Relaxed crystal structures

K4V2O7 (C2/m), relaxed in r2SCAN:
{"group": "C2/m", "cell": {"a": 10.325, "b": 6.198, "c": 7.21, "beta": 102.11}, "sites": [["K", "2a", 0, 0, 0], ["K", "2c", 0, 0, 0.5], ["K", "4i", 0.6765, 0, 0.1987], ["V", "4i", 0.3623, 0, 0.2976], ["O", "2d", 0.5, 0, 0.5], ["O", "4i", 0.2139, 0, 0.3587], ["O", "8j", 0.3801, 0.2219, 0.1711]]}

K2Hg2O3 (Pmmn), relaxed in r2SCAN:
{"group": "Pmmn", "origin": 1, "cell": {"a": 4.04, "b": 20.428, "c": 3.765}, "sites": [["O", "2a", 0, 0, 0.8456], ["Hg", "4e", 0, 0.0839, 0.1129], ["O", "4e", 0, 0.1744, 0.2874], ["K", "4e", 0, 0.3042, 0.2549]]}

K2Hg3O4 (C2/m), relaxed in r2SCAN:
{"group": "C2/m", "cell": {"a": 5.47, "b": 5.328, "c": 13.218, "beta": 92.68}, "sites": [["Hg", "2a", 0, 0, 0], ["O", "4i", 0.3092, 0, 0.0883], ["Hg", "4i", 0.2517, 0, 0.2349], ["O", "4i", 0.2297, 0, 0.3827], ["K", "4i", 0.7415, 0, 0.4151]]}

K2SrTa2O7 (I4/mmm), no spin, relaxed in r2SCAN:
{"group": "I4/mmm", "cell": {"a": 3.979, "c": 21.774}, "sites": [["O", "2a", 0, 0, 0], ["Sr", "2b", 0, 0, 0.5], ["Ta", "4e", 0, 0, 0.0967], ["O", "8g", 0, 0.5, 0.0877], ["O", "4e", 0, 0, 0.1817], ["K", "4e", 0, 0, 0.3068]]}

Na2SiO3 (Cmc21), no spin, relaxed in r2SCAN:
{"group": "Cmc2_1", "cell": {"a": 10.512, "b": 6.066, "c": 4.795}, "sites": [["Na", "8b", 0.1653, 0.3385, 0], ["Si", "4a", 0, 0.1581, 0.5389], ["O", "8b", 0.1299, 0.2883, 0.4821], ["O", "4a", 0, 0.0862, 0.8776]]}

K6Hg5O8 (C2/m), relaxed in r2SCAN:
{"group": "C2/m", "cell": {"a": 5.499, "b": 5.444, "c": 27.159, "beta": 91.28}, "sites": [["Hg", "2a", 0, 0, 0], ["O", "4i", 0.3022, 0, 0.0428], ["Hg", "4i", 0.237, 0, 0.1141], ["O", "4i", 0.2077, 0, 0.1859], ["K", "4i", 0.718, 0, 0.2007], ["K", "4i", 0.2262, 0, 0.2834], ["O", "4i", 0.7278, 0, 0.2985], ["Hg", "4i", 0.7358, 0, 0.371], ["O", "4i", 0.7438, 0, 0.4436], ["K", "4i", 0.2455, 0, 0.4588]]}
